Relaxed surfaces of AgCuP4 (Pc)

Miller indices refer to the conventional cell with roughly a = 6.0 Å, b = 4.9 Å, c = 7.7 Å, beta = 113.0°. A slab's termination, or an adsorbate's site, needn't be the most stable one. Unless it was free, the lattice is the bulk crystal's, which may come from another functional.

A (100) slab (4 Ag, 4 Cu and 16 P atoms), relaxed in r2SCAN with the first 10 atoms held:
24
Lattice="4.9573 0 0 0 7.6515 0 0 0 23.8543" pbc="T T F"
P 2.581 0.909 10.352
P 2.376 4.735 10.352
Ag 3.948 2.827 11.071
Ag 1.009 6.653 11.071
Cu 1.376 0.971 12.784
Cu 3.581 4.797 12.784
P 0.179 2.906 13.301
P 4.778 6.732 13.301
P 3.138 0.353 14.086
P 1.819 4.179 14.086
Cu 3.722 2.391 7.478
Cu 1.235 6.217 7.478
P 0.16 0.584 7.666
P 4.797 4.409 7.666
P 1.807 1.809 8.507
P 3.151 5.635 8.507
P 0.757 3.513 9.487
P 4.2 7.339 9.487
P 4.167 2.053 15.09
P 0.79 5.878 15.09
P 2.591 3.271 15.943
P 2.366 7.097 15.943
Ag 1.065 1.416 16.444
Ag 3.893 5.242 16.444

A (010) slab (6 Ag, 6 Cu and 24 P atoms), relaxed in r2SCAN with the first 14 atoms held:
36
Lattice="6.0612 0 0 3.0846 7.0488 0 0 0 28.9131" pbc="T T F"
P 1.009 1.425 11.798
P 5.582 4.949 12.157
P 2.318 2.924 12.744
Ag 4.985 0.629 12.987
Cu 4.353 6.53 13.354
P 6.8 4.082 13.797
P 3.576 2.117 14.354
P 8.149 5.641 14.559
P 2.227 0.557 15.116
Cu 5.841 3.006 15.559
Ag 3.497 4.154 15.926
P 6.891 6.448 16.17
P 1.009 1.425 16.756
P 5.582 4.949 17.115
P 4.889 4.634 7.586
P 1.489 2.388 7.831
Ag 5.45 1.068 8.492
P 6.577 4.16 8.64
Cu 4.056 6.078 9.029
P 3.214 2.048 9.123
P 7.988 5.657 9.511
P 2.16 0.485 10.189
Cu 5.935 3.105 10.699
Ag 3.413 4.017 10.761
P 6.873 6.451 11.212
P 2.3 2.926 17.701
Ag 4.901 0.492 18.152
Cu 4.447 6.629 18.215
P 6.733 4.009 18.724
P 3.415 2.133 19.402
P 7.787 5.573 19.79
Cu 5.545 2.553 19.884
P 2.005 0.636 20.273
Ag 3.961 4.592 20.421
P 6.062 5.913 21.082
P 6.377 1.11 21.327

A (111) slab (8 Ag, 8 Cu and 32 P atoms), relaxed in r2SCAN with the first 24 atoms held:
48
Lattice="7.8303 0 0 0.8344 9.0788 0 0 0 24.8666" pbc="T T F"
P 5.793 8.783 10.179
P 0.733 0.464 10.342
P 6.014 2.85 10.52
Ag 1.666 2.844 10.641
P 7.586 5.809 10.63
Ag 1.792 7.159 10.918
Cu 3.839 5.511 11.126
P 6.569 0.807 11.199
P 5.697 6.824 11.217
Cu 3.249 0.839 11.291
P 4.033 3.209 11.453
P 7.541 3.894 11.708
P 2.654 6.364 13.159
P 6.259 7.124 13.321
P 2.876 0.431 13.499
Ag 6.358 0.426 13.621
P 4.448 3.39 13.609
Ag 6.484 4.741 13.897
Cu 0.701 3.093 14.106
P 2.559 4.405 14.196
P 4.265 7.467 14.178
Cu 0.945 7.499 14.27
P 0.895 0.791 14.433
P 4.403 1.476 14.687
P 3.799 2.927 7.232
P 7.945 2.151 7.284
P 2.929 8.194 7.402
P 1.329 5.335 7.504
Ag 3.915 0.651 8.132
Ag 4.844 5.1 8.087
P 0.337 0.194 8.189
P 1.84 3.264 8.175
Cu 5.91 2.698 8.25
Cu 7.119 8.027 8.443
P 7.216 5.753 8.466
P 2.851 6.421 8.695
P 7.405 3.866 16.119
P 3.098 4.7 16.327
Cu 5.637 0.559 16.363
P 8.385 7.025 16.442
Cu 5.657 5.317 16.515
P 1.104 0.981 16.657
Ag 3.199 2.256 16.73
Ag 3.919 7.213 16.671
P 6.396 7.505 17.12
P 7.106 2.028 17.291
P 1.093 5.011 17.272
P 1.931 8.185 17.72

A (110) slab (12 Ag, 12 Cu and 48 P atoms), relaxed in r2SCAN with the first 28 atoms held:
72
Lattice="7.8303 0 0 3.2221 14.5927 0 0 0 25.5214" pbc="T T F"
P 1.078 4.013 10.907
P 6.605 11.309 10.907
P 2.967 2.847 11.028
P 8.494 10.143 11.028
Cu 4.825 4.081 11.482
Cu 2.521 11.378 11.482
P 2.651 6.759 12.015
P 8.177 14.055 12.015
Ag 6.998 6.714 12.128
Ag 4.694 14.01 12.128
P 8.954 5.32 12.673
P 4.631 6.049 12.72
P 6.65 12.616 12.673
P 10.158 13.346 12.72
P 2.406 1.713 12.826
P 7.932 9.009 12.826
P 6.011 2.473 12.989
P 3.706 9.769 12.989
P 4.4 1.05 13.469
Cu 7.72 0.983 13.54
P 2.095 8.346 13.469
Cu 5.416 8.28 13.54
Ag 2.181 3.653 14.326
Ag 7.707 10.95 14.326
P 4.217 5.004 14.614
P 9.743 12.3 14.614
P 6.106 3.838 14.735
P 3.802 11.134 14.735
P 7.035 3.351 6.936
P 7.643 1.34 7.122
P 5.045 9.816 7.604
Cu 1.279 2.882 8.016
Cu 7.191 10.371 8.171
P 5.165 13.049 8.19
P 7.461 5.847 8.253
P 6.019 4.247 8.718
Ag 3.934 5.628 8.712
P 3.826 11.366 8.706
Ag 9.574 12.655 8.745
P 1.543 4.967 8.975
P 4.806 8.085 8.97
P 7.074 0.598 9.122
P 7.085 12.459 9.093
P 2.814 1.511 9.216
P 8.495 8.83 9.246
P 6.836 7.408 9.717
P 4.498 14.533 9.729
Cu 7.947 14.58 9.776
Cu 2.671 7.692 9.917
Ag 6.822 2.653 10.55
Ag 4.566 9.916 10.71
Cu 5.615 12.444 14.75
Cu 8.047 5.156 15.51
P 0.326 0.433 15.735
P 5.748 7.857 15.704
Ag 2.11 7.509 15.842
Ag 4.772 0.472 15.893
P 5.608 14.204 16.239
P 4.269 6.342 16.346
P 9.866 13.585 16.38
Cu 2.866 1.995 16.52
P 3.116 9.988 16.506
P 5.656 2.771 16.64
P 7.583 7.162 16.682
Cu 8.428 9.511 16.676
P 6.568 10.918 16.664
P 1.308 3.558 16.793
P 7.665 2.024 17.232
P 5.112 9.333 17.252
Ag 6.264 5.104 17.535
Ag 3.431 12.113 17.809
P 5.826 12.684 17.873
